Relaxed structures from a DFT study of interstitial H in amorphous Sn-Zn oxide (Sn:Zn = 1:2)

They can include metastable forms and reference structures, such as a clean host or a free molecule. Learned potentials proposed many of the starting structures, and made any amorphous part.

A periodic cell (HO88Sn22Zn44, charge +1), relaxed in r2SCAN:
155
Lattice="12.3919 0 0 0 12.3919 0 0 0 12.3919" pbc="T T T"
O 2.302 2.542 0.135
O 9.631 12.301 0.142
O 3.349 5.565 0.2
Zn 3.964 9.19 0.225
Sn 8.409 10.506 0.157
O 4.599 0.735 0.443
O 2.067 8.749 0.446
Sn 1.639 6.691 0.545
O 7.149 8.942 0.503
Zn 8.019 1.118 0.638
Zn 2.675 0.684 0.68
O 0.375 4.997 0.703
O 6.915 11.768 0.721
O 12.069 7.504 1.065
O 12.219 10.42 1.068
Zn 3.231 3.842 1.216
O 5.29 3.507 1.282
Zn 5.451 5.548 1.361
Sn 11.012 5.834 1.452
O 7.48 5.97 1.537
Sn 10.82 9.053 1.525
O 0.05 2.412 1.811
Zn 5.583 0.111 2.017
O 9.811 4.407 2.026
Zn 10.133 12.306 1.982
Zn 10.589 2.651 2.111
Zn 7.543 7.889 2.067
O 4.227 9.092 2.092
O 9.347 10.377 2.106
O 8.924 1.529 2.225
O 9.567 7.526 2.316
O 1.938 0.362 2.471
O 2.113 6.805 2.476
Zn 0.441 11.557 2.488
Zn 2.461 8.661 2.871
Zn 8.239 5 2.993
O 3.16 3.253 3.101
Zn 1.458 2.192 3.169
O 5.081 5.302 3.239
Sn 5.316 3.241 3.311
O 4.563 11.566 3.447
O 6.128 1.312 3.48
O 11.278 12.163 3.483
O 11.468 5.963 3.595
O 11.349 8.989 3.573
O 6.433 8.04 3.69
O 7.287 3.592 3.772
Zn 1.079 5.957 3.798
Sn 5.162 9.674 3.755
O 1.483 10.178 3.75
Zn 2.655 11.778 3.948
Sn 8.253 1.822 4.147
O 10.21 2.629 4.24
Zn 9.814 10.855 4.217
Zn 4.853 6.792 4.321
Sn 10.135 7.48 4.31
O 8.55 12.278 4.635
Zn 10.51 4.458 4.678
O 8.957 5.852 4.747
O 3.785 8.499 4.727
Zn 11.341 1.126 4.945
Zn 4.89 0.499 5.004
O 0.78 1.915 5.043
Zn 3.304 4.225 5.126
O 1.195 7.529 5.103
Sn 0.239 9.356 5.132
O 1.517 4.798 5.228
O 8.999 9.009 5.152
O 4.736 2.865 5.257
O 6.2 10.266 5.327
Zn 7.118 8.611 5.576
O 3.041 0.018 5.728
O 11.203 10.638 5.83
O 3.881 6.08 5.944
O 8.078 2.34 6.112
Zn 0.437 3.506 6.136
O 11.168 7.919 6.098
Zn 7.363 11.688 6.052
Zn 7.78 5.478 6.246
O 11.374 4.804 6.423
Zn 0.05 6.395 6.431
Sn 2.755 7.75 6.43
O 5.932 0.524 6.637
Zn 1.817 1.252 6.612
O 6.814 7.221 6.814
O 1.542 9.515 6.759
O 10.999 1.105 6.868
Sn 6.139 2.543 6.857
O 6.297 4.503 6.981
Sn 9.897 9.421 7.046
Zn 2.658 11.065 7.111
O 8.383 10.739 7.418
Zn 9.486 2.097 7.546
Zn 5.073 6.067 7.47
Zn 11.649 11.856 7.495
O 1.524 2.812 7.814
O 1.223 7.064 7.869
O 4.456 2.324 8.011
O 3.961 7.987 7.966
O 1.164 12.203 7.995
O 8.524 5.544 8.126
Zn 10.396 5.182 8.158
O 4.131 10.907 8.27
O 11.257 10.129 8.409
Zn 4.678 0.374 8.481
O 9.275 8.277 8.547
O 7.36 2.373 8.608
O 10.558 3.334 8.719
Sn 7.535 7.275 8.739
Zn 0.603 9.086 8.668
Zn 12.304 2.617 8.989
Zn 7.305 10.463 9.015
Zn 7.199 4.299 9.081
O 3.07 5.181 9.125
O 5.916 5.904 9.248
Sn 3.067 3.047 9.304
O 11.489 6.129 9.416
O 6.311 8.858 9.369
Sn 1.068 5.742 9.454
Sn 4.111 9.314 9.488
O 6.184 12.12 9.648
O 3.096 1.068 9.817
O 9.64 1.167 9.786
O 1.998 9.934 9.846
Sn 7.734 0.905 9.948
Sn 1.473 12.293 10.02
Zn 10.373 10.335 10.211
O 1.068 3.875 10.281
Zn 9.815 3.24 10.523
O 8.49 10.978 10.511
O 0.259 1.454 10.552
Zn 10.346 7.397 10.623
O 12.133 8.582 10.606
O 4.487 3.635 10.685
Sn 4.396 5.712 10.72
O 8.16 7.239 10.679
O 12.04 11.317 10.7
O 8.158 4.159 10.81
H 0.387 7.793 10.773
O 4.256 7.753 10.887
O 1.463 6.887 10.969
Zn 10.925 0.645 11.247
O 4.726 10.209 11.229
Zn 6.284 8.215 11.337
O 7.019 1.733 11.583
Zn 5.473 11.905 11.596
Sn 0.872 9.987 11.755
O 2.003 11.682 11.891
Zn 5.239 2.449 12.026
O 10.844 2.714 12.045
Sn 8.043 5.713 11.99
O 5.988 6.06 11.95
O 9.977 9.252 12.033
O 10.026 6.077 12.112
Sn 0.413 3.05 12.246

A periodic cell (HO88Sn22Zn44, charge +1), relaxed in HSE06:
155
Lattice="12.3919 0 0 0 12.3919 0 0 0 12.3919" pbc="T T T"
Sn 8.431 10.483 0.148
O 9.637 12.281 0.142
O 2.281 2.544 0.155
O 3.338 5.574 0.195
Zn 3.948 9.18 0.226
O 4.598 0.712 0.44
O 2.056 8.742 0.42
Sn 1.631 6.693 0.542
O 7.164 8.937 0.49
Zn 8.036 1.086 0.631
Zn 2.67 0.677 0.68
O 0.366 5.004 0.704
O 6.936 11.75 0.718
O 12.064 7.494 1.071
O 12.232 10.402 1.06
Zn 3.219 3.852 1.226
O 5.269 3.503 1.294
Zn 5.462 5.53 1.36
Sn 11.01 5.839 1.458
O 7.484 5.97 1.52
Sn 10.834 9.049 1.533
O 0.044 2.43 1.815
Zn 5.586 0.099 2.018
Zn 10.102 12.288 1.997
Zn 10.585 2.657 2.136
O 9.833 4.42 2.058
Zn 7.552 7.894 2.06
O 4.22 9.117 2.101
O 9.356 10.361 2.102
O 8.927 1.525 2.231
O 9.576 7.528 2.325
O 1.93 0.352 2.474
O 2.104 6.81 2.463
Zn 0.436 11.536 2.496
Zn 2.468 8.655 2.888
Zn 8.238 5.003 2.986
O 3.167 3.252 3.112
Zn 1.457 2.183 3.168
O 5.079 5.291 3.248
Sn 5.319 3.236 3.31
O 6.121 1.317 3.473
O 4.568 11.56 3.459
O 11.275 12.159 3.481
O 11.466 5.976 3.594
O 11.362 8.977 3.572
O 7.288 3.579 3.746
O 6.421 8.053 3.681
Zn 1.069 5.971 3.792
Sn 5.149 9.672 3.767
O 1.475 10.172 3.766
Zn 2.656 11.767 3.949
Sn 8.248 1.823 4.144
Zn 9.819 10.86 4.231
O 10.191 2.633 4.254
Zn 4.864 6.796 4.319
Sn 10.145 7.481 4.304
O 8.541 12.287 4.626
Zn 10.507 4.47 4.678
O 8.961 5.866 4.741
O 3.78 8.506 4.731
Zn 11.341 1.133 4.939
Zn 4.883 0.503 5.011
O 0.777 1.921 5.05
Zn 3.315 4.25 5.085
O 1.204 7.536 5.107
O 9.014 8.998 5.148
Sn 0.238 9.344 5.135
O 4.746 2.869 5.25
O 1.524 4.811 5.215
O 6.199 10.268 5.314
Zn 7.129 8.624 5.566
O 3.033 0.011 5.735
O 11.209 10.615 5.828
O 3.88 6.1 5.94
O 8.059 2.333 6.107
Zn 0.469 3.523 6.141
O 11.171 7.917 6.083
Zn 7.361 11.692 6.052
Zn 7.783 5.503 6.249
O 11.381 4.802 6.42
Zn 0.056 6.396 6.428
Sn 2.751 7.75 6.431
O 5.933 0.545 6.64
Zn 1.799 1.242 6.617
Sn 6.125 2.563 6.842
O 6.817 7.238 6.815
O 1.543 9.505 6.753
O 10.99 1.07 6.857
O 6.293 4.516 6.955
Sn 9.901 9.413 7.035
Zn 2.661 11.058 7.125
O 8.39 10.723 7.399
Zn 9.504 2.095 7.513
Zn 5.088 6.09 7.457
Zn 11.654 11.834 7.494
O 1.527 2.818 7.822
O 1.233 7.039 7.87
O 4.46 2.335 8.017
O 3.947 8.011 7.959
O 1.162 12.194 8.011
O 8.524 5.562 8.121
Zn 10.398 5.175 8.156
O 4.127 10.914 8.298
O 11.258 10.104 8.396
Zn 4.692 0.377 8.481
O 9.266 8.269 8.509
O 7.317 2.425 8.597
O 10.555 3.321 8.71
Sn 7.537 7.288 8.732
Zn 0.615 9.088 8.668
Zn 12.312 2.634 9.012
Zn 7.347 10.473 9.031
Zn 7.196 4.34 9.074
O 3.059 5.175 9.148
O 5.91 5.919 9.245
Sn 3.07 3.053 9.297
O 11.498 6.111 9.421
O 6.319 8.864 9.354
Sn 1.071 5.739 9.466
Sn 4.11 9.311 9.49
O 6.219 12.143 9.666
O 3.072 1.086 9.804
O 9.581 1.175 9.803
Sn 7.678 1.017 9.948
O 2.01 9.915 9.852
Sn 1.462 12.309 10.024
Zn 10.39 10.303 10.211
O 1.06 3.879 10.289
Zn 9.822 3.26 10.521
O 8.524 10.893 10.53
O 0.247 1.447 10.556
O 12.143 8.582 10.613
O 4.465 3.638 10.691
Sn 4.394 5.71 10.723
O 8.165 7.231 10.664
Zn 10.369 7.369 10.658
O 12.05 11.309 10.687
O 8.162 4.177 10.806
H 0.394 7.798 10.775
O 4.26 7.742 10.868
O 1.444 6.876 10.977
Zn 10.904 0.649 11.236
O 4.742 10.182 11.229
Zn 6.288 8.232 11.315
O 7.009 1.767 11.615
Zn 5.496 11.874 11.611
Sn 0.875 9.989 11.742
O 5.984 6.046 11.943
O 1.999 11.68 11.871
Zn 5.212 2.444 12.041
O 10.858 2.723 12.03
Sn 8.031 5.725 11.977
O 10.008 6.061 12.133
O 9.996 9.219 12.065
Sn 0.407 3.062 12.26

A periodic cell (HO88Sn22Zn44, charge +1), relaxed in r2SCAN:
155
Lattice="12.3919 0 0 0 12.3919 0 0 0 12.3919" pbc="T T T"
O 9.624 12.327 0.143
O 2.298 2.531 0.155
O 3.355 5.557 0.247
Sn 8.406 10.542 0.165
Zn 3.995 9.187 0.28
O 4.603 0.763 0.466
Sn 1.626 6.684 0.483
O 2.073 8.759 0.471
O 7.102 9.013 0.542
Zn 8.018 1.168 0.612
O 0.336 5.015 0.629
Zn 2.683 0.662 0.665
O 6.931 11.816 0.746
O 12.015 7.509 0.944
O 12.24 10.403 1.048
Zn 3.238 3.823 1.229
O 5.292 3.488 1.313
Zn 5.456 5.532 1.394
Sn 10.995 5.842 1.467
O 7.489 6.008 1.514
Sn 10.812 9.08 1.535
O 0.054 2.453 1.823
Zn 5.584 0.119 2.037
O 9.799 4.419 2.043
Zn 10.119 12.348 1.98
Zn 10.583 2.666 2.073
Zn 7.54 7.917 2.059
O 9.356 10.412 2.14
O 8.91 1.573 2.203
O 4.184 9.07 2.151
O 9.567 7.538 2.316
O 2.03 6.839 2.431
Zn 0.43 11.586 2.439
O 1.938 0.371 2.463
Zn 2.32 8.736 2.675
Zn 8.21 5.016 2.973
O 3.157 3.255 3.129
Zn 1.45 2.192 3.168
Sn 5.32 3.239 3.339
O 5.079 5.301 3.273
O 6.116 1.317 3.506
O 4.555 11.562 3.462
O 11.289 12.2 3.456
O 11.463 5.971 3.58
O 11.374 8.963 3.554
O 6.421 8.042 3.683
O 1.474 10.183 3.731
O 7.29 3.606 3.786
Zn 1.074 5.953 3.772
Sn 5.138 9.668 3.791
Zn 2.638 11.78 3.942
Sn 8.258 1.831 4.131
O 10.21 2.631 4.233
Zn 9.8 10.881 4.177
Sn 10.13 7.496 4.307
Zn 4.867 6.789 4.353
O 8.518 12.278 4.567
Zn 10.5 4.461 4.653
O 8.959 5.866 4.73
O 3.849 8.476 4.844
Zn 11.343 1.134 4.941
Zn 4.852 0.507 5.009
O 0.778 1.938 5.042
Zn 3.254 4.173 5.097
O 1.146 7.525 5.067
O 8.976 9.025 5.125
Sn 0.229 9.375 5.123
O 1.498 4.816 5.22
O 4.738 2.877 5.287
O 6.207 10.245 5.348
Zn 7.111 8.571 5.564
O 3.007 0.017 5.728
O 11.197 10.672 5.77
O 3.854 6.057 5.997
Zn 7.349 11.709 6.01
O 8.085 2.264 6.106
Zn 0.414 3.523 6.136
O 11.141 7.945 6.098
Zn 7.844 5.506 6.258
O 11.342 4.813 6.419
Zn 0.003 6.407 6.421
Sn 2.699 7.722 6.36
O 5.889 0.493 6.641
Zn 1.781 1.25 6.615
O 1.557 9.487 6.738
O 6.731 7.171 6.784
O 11.024 1.122 6.869
Sn 6.17 2.484 6.869
O 6.424 4.43 6.985
Sn 9.865 9.499 6.997
Zn 2.611 11.07 7.123
Zn 5.122 5.813 7.394
O 8.461 10.938 7.392
Zn 11.627 11.865 7.518
Zn 9.488 2.065 7.573
O 1.534 2.832 7.802
O 1.226 7.042 7.835
O 4.49 2.35 8.04
O 1.151 12.214 8.006
O 8.539 5.611 8.145
O 3.768 7.97 8.123
Zn 10.394 5.184 8.186
O 4.121 10.894 8.233
O 11.258 10.119 8.343
Zn 4.68 0.37 8.49
O 9.023 8.47 8.453
O 7.407 2.325 8.602
H 3.446 7.194 8.62
O 10.561 3.341 8.728
Sn 7.441 7.29 8.731
Zn 0.574 9.022 8.73
Zn 12.316 2.655 8.99
Zn 7.433 10.402 8.958
Zn 7.246 4.279 9.068
O 3.131 5.266 9.081
O 5.869 5.881 9.209
Sn 3.063 3.049 9.302
O 6.225 8.941 9.298
O 11.552 6.06 9.446
Sn 1.123 5.771 9.478
Sn 4.135 9.456 9.598
O 6.17 12.095 9.646
O 3.091 1.06 9.796
O 9.658 1.186 9.793
O 2.029 9.931 9.847
Sn 7.765 0.818 9.932
Sn 1.451 12.316 10.039
Zn 10.458 10.137 10.232
O 1.165 3.884 10.262
Zn 9.806 3.208 10.537
O 12.044 8.726 10.533
O 8.514 10.996 10.506
O 0.262 1.504 10.57
O 4.435 3.639 10.703
O 7.948 7.306 10.689
O 12.046 11.364 10.667
O 8.172 4.18 10.794
Sn 4.38 5.715 10.764
O 1.67 6.917 10.922
Zn 10.912 7.252 10.918
O 4.34 7.796 10.914
Zn 10.926 0.597 11.219
Zn 6.303 8.293 11.333
O 4.728 10.283 11.332
O 7.009 1.711 11.533
Zn 5.524 11.98 11.608
Sn 0.859 9.934 11.703
Sn 8.011 5.759 11.942
O 1.985 11.661 11.891
Zn 5.251 2.47 12.027
O 5.958 5.924 11.973
O 10.838 2.728 12.072
O 10.001 6.07 12.111
O 9.931 9.265 12.099
Sn 0.414 3.037 12.245

A periodic cell (HO88Sn22Zn44, charge +1), relaxed in HSE06:
155
Lattice="12.3919 0 0 0 12.3919 0 0 0 12.3919" pbc="T T T"
O 2.276 2.533 0.176
O 3.336 5.556 0.22
Sn 8.419 10.553 0.168
O 9.63 12.324 0.154
Zn 3.978 9.158 0.278
O 4.602 0.745 0.457
Sn 1.62 6.676 0.479
O 2.062 8.75 0.455
O 7.115 9.034 0.533
Zn 8.035 1.163 0.612
O 0.318 5.023 0.631
Zn 2.678 0.657 0.665
O 6.944 11.822 0.743
O 12.007 7.511 0.951
O 12.255 10.389 1.044
Zn 3.243 3.826 1.229
O 5.28 3.47 1.326
Zn 5.49 5.499 1.399
Sn 10.983 5.86 1.466
O 7.5 6.026 1.494
Sn 10.816 9.087 1.536
O 0.048 2.47 1.833
Zn 5.582 0.116 2.039
O 9.808 4.44 2.044
Zn 7.544 7.936 2.05
Zn 10.082 12.342 2.008
Zn 10.581 2.687 2.108
O 9.363 10.409 2.147
O 8.914 1.58 2.214
O 4.172 9.095 2.158
O 9.572 7.551 2.32
O 2.021 6.838 2.415
O 1.931 0.36 2.464
Zn 0.419 11.572 2.453
Zn 2.307 8.738 2.656
Zn 8.211 5.024 2.963
O 3.169 3.245 3.133
Zn 1.451 2.182 3.17
Sn 5.322 3.23 3.342
O 5.077 5.287 3.278
O 6.108 1.32 3.505
O 4.557 11.555 3.471
O 11.285 12.202 3.463
O 11.453 5.984 3.572
O 11.382 8.957 3.552
O 6.403 8.056 3.671
O 1.464 10.175 3.74
O 7.29 3.597 3.754
Zn 1.057 5.968 3.765
Sn 5.118 9.665 3.802
Zn 2.638 11.767 3.941
Sn 8.252 1.837 4.131
O 10.192 2.646 4.244
Zn 9.805 10.886 4.192
Zn 4.868 6.792 4.346
Sn 10.134 7.501 4.298
O 8.514 12.29 4.556
Zn 10.497 4.478 4.663
O 8.961 5.881 4.724
Zn 11.335 1.148 4.944
O 3.846 8.479 4.857
Zn 4.842 0.508 5.019
O 0.771 1.943 5.051
Zn 3.269 4.192 5.062
O 1.15 7.529 5.074
O 8.985 9.012 5.127
Sn 0.229 9.362 5.124
O 1.509 4.825 5.199
O 4.753 2.882 5.287
O 6.204 10.246 5.333
Zn 7.112 8.578 5.552
O 2.994 0.008 5.732
O 11.203 10.644 5.773
O 3.855 6.07 5.995
Zn 7.349 11.711 6.004
O 8.066 2.26 6.097
Zn 0.451 3.542 6.14
O 11.137 7.939 6.087
Zn 7.849 5.524 6.263
O 11.356 4.815 6.417
Zn 0.004 6.416 6.425
Sn 2.697 7.719 6.361
O 5.888 0.503 6.644
Zn 1.761 1.239 6.621
O 1.558 9.476 6.729
O 6.731 7.175 6.779
O 11.002 1.086 6.864
Sn 6.166 2.487 6.868
O 6.435 4.424 6.981
Sn 9.864 9.487 6.991
Zn 2.607 11.063 7.135
Zn 5.139 5.812 7.378
O 8.471 10.926 7.371
Zn 11.624 11.842 7.521
Zn 9.489 2.048 7.57
O 1.54 2.836 7.808
O 1.245 7.021 7.831
O 1.143 12.205 8.025
O 4.498 2.358 8.05
O 8.545 5.63 8.142
O 3.761 7.969 8.117
Zn 10.397 5.169 8.184
O 11.245 10.094 8.341
O 4.104 10.896 8.265
O 8.985 8.479 8.426
Zn 4.688 0.37 8.498
O 7.403 2.326 8.596
H 3.463 7.189 8.613
O 10.564 3.327 8.723
Sn 7.425 7.291 8.723
Zn 0.575 9.024 8.742
Zn 12.328 2.674 9.016
Zn 7.473 10.388 8.961
Zn 7.26 4.289 9.058
O 3.141 5.272 9.103
O 5.872 5.881 9.2
Sn 3.066 3.05 9.301
O 6.216 8.948 9.272
O 11.585 6.036 9.426
Sn 1.15 5.761 9.475
Sn 4.128 9.44 9.595
O 6.175 12.115 9.673
O 3.068 1.072 9.781
O 9.63 1.187 9.81
Sn 7.743 0.852 9.944
O 2.04 9.891 9.859
Sn 1.438 12.338 10.046
Zn 10.46 10.13 10.248
O 1.184 3.884 10.257
Zn 9.807 3.212 10.536
O 12.034 8.746 10.546
O 8.515 10.989 10.518
O 0.261 1.509 10.586
O 4.418 3.631 10.705
O 7.908 7.316 10.679
O 12.06 11.369 10.659
O 8.196 4.217 10.782
Sn 4.402 5.7 10.764
O 1.587 6.916 10.934
Zn 10.997 7.203 10.922
O 4.342 7.77 10.899
Zn 10.918 0.602 11.22
Zn 6.305 8.358 11.305
O 4.757 10.231 11.329
O 7.032 1.75 11.544
Zn 5.524 11.944 11.621
Sn 0.863 9.936 11.694
Sn 8.01 5.784 11.925
O 1.994 11.655 11.866
Zn 5.256 2.462 12.03
O 5.965 5.856 11.97
O 10.853 2.74 12.062
O 9.993 6.095 12.116
O 9.932 9.286 12.123
Sn 0.407 3.047 12.269

A periodic cell (HO88Sn22Zn44, charge -1), relaxed in r2SCAN:
155
Lattice="12.3919 0 0 0 12.3919 0 0 0 12.3919" pbc="T T T"
O 2.267 2.516 0.116
O 9.642 12.331 0.145
Zn 3.937 9.163 0.237
Sn 8.428 10.562 0.156
O 2.032 8.719 0.339
O 4.578 0.753 0.423
O 3.365 5.549 0.373
Sn 1.63 6.701 0.476
Zn 2.654 0.649 0.641
Zn 8.029 1.186 0.595
O 0.337 5.025 0.573
O 7.103 9.063 0.583
O 6.933 11.843 0.689
O 11.994 7.488 0.903
O 12.206 10.396 1.017
O 5.226 3.434 1.302
Zn 3.18 3.779 1.256
Zn 5.324 5.515 1.444
Sn 10.989 5.814 1.436
Sn 10.811 9.056 1.525
O 7.402 6.026 1.585
O 0.029 2.468 1.798
Zn 5.572 0.117 1.988
O 9.735 4.441 2.012
Zn 10.168 12.339 1.973
Zn 10.561 2.705 2.066
Zn 7.55 7.928 2.067
O 4.207 8.92 2.086
O 9.366 10.411 2.138
O 8.942 1.524 2.191
O 9.563 7.54 2.311
O 1.913 0.339 2.433
O 1.969 6.854 2.427
Zn 0.44 11.506 2.443
Zn 2.48 8.595 3.019
O 3.112 3.119 3.108
Zn 8.214 5.094 3.079
Zn 1.4 2.135 3.162
Sn 5.271 3.139 3.303
O 4.776 5.212 3.287
O 4.52 11.474 3.308
O 6.096 1.218 3.547
O 7.269 3.515 3.465
O 11.488 5.949 3.531
O 11.393 8.943 3.548
O 11.309 12.181 3.463
Sn 5.146 9.6 3.703
O 1.441 10.199 3.726
Zn 1.058 5.96 3.777
O 6.476 8.057 3.752
Zn 2.652 11.768 3.913
Sn 8.245 1.863 4.088
O 10.207 2.652 4.216
Zn 9.831 10.874 4.194
Sn 10.156 7.482 4.302
Zn 5.493 6.466 4.575
O 8.634 12.357 4.64
Zn 10.516 4.461 4.721
O 9.073 5.86 4.783
O 3.677 8.8 4.797
Zn 3.397 4.471 4.888
H 6.752 5.481 4.877
Zn 5.036 0.108 5.01
Zn 11.292 1.13 4.955
O 0.749 1.892 5.046
O 1.239 7.563 5.077
O 9.02 9.038 5.133
Sn 0.242 9.375 5.136
O 1.571 4.853 5.215
O 6.218 10.448 5.178
O 4.793 3.062 5.273
Zn 7.124 8.817 5.655
O 3.09 12.365 5.695
O 11.19 10.65 5.785
O 4.001 6.223 5.932
O 8.004 2.48 6.007
Zn 0.529 3.525 6.11
O 11.187 7.919 6.093
Zn 7.476 11.799 6.06
Zn 7.583 5.628 6.294
O 11.442 4.811 6.43
Zn 0.12 6.397 6.375
Sn 2.829 7.847 6.392
O 5.976 0.531 6.64
Zn 1.873 1.236 6.556
Sn 6.089 2.562 6.821
O 1.515 9.527 6.768
O 10.866 1.079 6.861
O 6.836 7.434 6.882
Sn 9.898 9.403 7.038
Zn 2.625 11.067 7.116
O 6.214 4.476 7.298
O 8.384 10.748 7.373
Zn 9.388 2.146 7.516
Zn 11.617 11.866 7.482
Zn 4.782 5.878 7.69
O 1.511 2.769 7.766
O 1.232 7.08 7.831
O 4.443 2.258 8.013
O 1.137 12.231 7.961
Zn 10.377 5.212 8.132
O 8.51 5.643 8.093
O 3.863 7.995 8.07
O 4.132 10.914 8.235
O 11.277 10.117 8.337
Zn 4.677 0.354 8.486
O 7.46 2.313 8.53
O 9.2 8.402 8.616
O 10.53 3.353 8.673
Zn 0.597 8.996 8.69
Sn 7.467 7.341 8.8
Zn 12.279 2.638 8.949
O 3.153 5.133 8.916
Zn 7.37 10.486 9.008
Zn 7.17 4.34 9.069
Sn 3.038 3.021 9.273
O 5.84 6.019 9.333
Sn 1.171 5.755 9.384
O 11.581 5.992 9.45
O 6.261 8.985 9.385
Sn 4.116 9.364 9.52
O 6.186 12.134 9.659
O 3.06 1.047 9.819
O 1.995 9.966 9.807
Sn 7.749 0.906 9.944
O 9.647 1.223 9.857
Sn 1.433 12.28 10.002
O 1.153 3.858 10.193
Zn 10.419 10.033 10.183
O 0.218 1.472 10.538
Zn 9.805 3.249 10.499
O 12.097 8.611 10.514
O 8.529 11 10.506
O 12.005 11.312 10.624
O 4.37 3.663 10.693
O 8.163 4.22 10.742
Sn 4.283 5.763 10.806
O 7.919 7.305 10.778
O 1.983 6.668 10.882
Zn 10.849 7.201 10.86
O 4.387 7.818 11.013
Zn 10.919 0.537 11.184
O 4.614 10.301 11.266
Zn 6.301 8.342 11.372
O 7.005 1.795 11.547
Zn 5.476 11.941 11.583
Sn 0.821 9.923 11.667
O 1.914 11.667 11.882
Zn 5.203 2.487 12
O 10.823 2.813 12.05
Sn 7.934 5.722 11.998
O 5.903 5.781 12.017
O 9.944 6.062 12.111
O 9.932 9.258 12.082
Sn 0.395 3.039 12.201

A periodic cell (HO88Sn22Zn44, charge -1), relaxed in HSE06:
155
Lattice="12.3919 0 0 0 12.3919 0 0 0 12.3919" pbc="T T T"
O 2.246 2.512 0.137
O 9.642 12.304 0.148
O 3.299 5.533 0.212
Zn 3.913 9.121 0.232
Sn 8.442 10.526 0.164
O 4.577 0.701 0.415
O 2.016 8.742 0.383
Sn 1.607 6.704 0.475
Zn 2.646 0.636 0.643
Zn 8.049 1.142 0.592
O 0.328 5.012 0.638
O 7.096 9.056 0.58
O 6.949 11.821 0.685
O 11.995 7.483 0.943
O 12.211 10.393 1.001
Zn 3.177 3.814 1.234
O 5.203 3.42 1.3
Zn 5.414 5.467 1.44
Sn 10.986 5.827 1.467
O 7.444 6.024 1.558
Sn 10.825 9.061 1.553
O 0.016 2.435 1.809
Zn 5.573 0.089 1.992
Zn 10.145 12.324 1.985
Zn 10.55 2.71 2.072
O 9.762 4.457 2.072
Zn 7.564 7.933 2.062
O 4.215 8.961 2.092
O 8.942 1.521 2.199
O 9.374 10.409 2.169
O 9.571 7.542 2.342
O 1.921 0.32 2.442
O 2.017 6.829 2.405
Zn 0.437 11.495 2.445
Zn 2.48 8.601 2.979
O 3.113 3.132 3.09
Zn 8.203 5.09 3.09
Zn 1.414 2.123 3.159
O 4.786 5.199 3.25
Sn 5.256 3.13 3.294
O 4.529 11.469 3.34
O 6.07 1.227 3.532
O 7.253 3.5 3.46
O 11.498 5.969 3.545
O 11.312 12.186 3.461
O 11.398 8.935 3.558
O 6.462 8.074 3.738
Sn 5.131 9.599 3.728
O 1.428 10.185 3.73
Zn 1.063 5.98 3.763
Zn 2.65 11.738 3.925
Sn 8.238 1.863 4.087
O 10.186 2.651 4.234
Zn 9.827 10.892 4.2
Sn 10.164 7.483 4.314
Zn 5.474 6.471 4.53
O 8.592 12.356 4.624
Zn 10.529 4.467 4.706
H 6.781 5.531 4.807
O 9.092 5.865 4.79
O 3.658 8.796 4.79
Zn 11.304 1.142 4.944
Zn 3.401 4.473 4.885
Zn 5.007 0.143 5.02
O 0.758 1.903 5.058
O 1.23 7.564 5.077
Sn 0.24 9.367 5.138
O 1.582 4.865 5.197
O 9.015 9.007 5.155
O 6.197 10.414 5.21
O 4.781 3.051 5.256
Zn 7.117 8.783 5.656
O 3.069 12.356 5.713
O 11.189 10.636 5.769
O 3.995 6.237 5.903
O 7.981 2.462 6.003
Zn 0.563 3.545 6.11
O 11.194 7.927 6.088
Zn 7.446 11.782 6.056
Zn 7.603 5.632 6.267
O 11.454 4.804 6.421
Zn 0.116 6.402 6.389
Sn 2.811 7.84 6.371
O 5.962 0.556 6.644
Zn 1.857 1.238 6.577
O 10.854 1.046 6.841
Sn 6.069 2.589 6.805
O 1.516 9.519 6.756
O 6.781 7.402 6.9
Sn 9.9 9.42 7.021
Zn 2.617 11.059 7.145
O 6.22 4.5 7.238
O 8.386 10.749 7.365
Zn 9.407 2.144 7.477
Zn 11.62 11.855 7.489
Zn 4.913 6.048 7.621
O 1.529 2.802 7.785
O 1.257 7.054 7.834
O 4.444 2.276 8.019
O 3.892 8.009 8.008
O 1.137 12.237 7.993
Zn 10.383 5.192 8.118
O 8.524 5.665 8.077
O 11.276 10.109 8.314
O 4.106 10.923 8.296
Zn 4.687 0.359 8.487
O 7.427 2.383 8.51
O 9.195 8.399 8.56
O 10.528 3.329 8.67
Zn 0.587 8.982 8.705
Sn 7.498 7.355 8.794
Zn 12.303 2.692 8.989
Zn 7.198 4.378 9.03
Zn 7.405 10.495 9.031
O 3.165 5.188 9.05
Sn 3.05 3.042 9.285
O 5.891 6.007 9.318
O 6.263 8.979 9.347
Sn 1.188 5.766 9.421
O 11.598 5.965 9.417
Sn 4.099 9.325 9.511
O 6.223 12.163 9.688
O 3.031 1.079 9.813
O 2.013 9.869 9.825
Sn 7.673 1.052 9.943
O 9.576 1.216 9.878
Sn 1.405 12.336 10.023
O 1.172 3.872 10.215
Zn 10.399 9.985 10.185
Zn 9.823 3.262 10.506
O 11.995 8.696 10.516
O 8.574 10.861 10.533
O 0.184 1.495 10.567
O 12.038 11.328 10.6
O 4.423 3.617 10.672
O 8.191 4.255 10.726
Sn 4.39 5.702 10.774
O 7.902 7.323 10.77
O 1.601 6.872 10.916
Zn 10.979 7.13 10.894
O 4.344 7.75 10.955
Zn 10.884 0.498 11.156
Zn 6.285 8.399 11.335
O 4.694 10.201 11.264
O 7.013 1.85 11.593
Sn 0.829 9.914 11.649
Zn 5.49 11.874 11.601
O 1.943 11.65 11.842
Zn 5.181 2.444 12.02
O 5.94 5.748 12.019
Sn 7.97 5.752 11.974
O 10.824 2.858 12.068
O 9.969 6.058 12.13
Sn 0.382 3.045 12.247
O 9.924 9.217 12.168
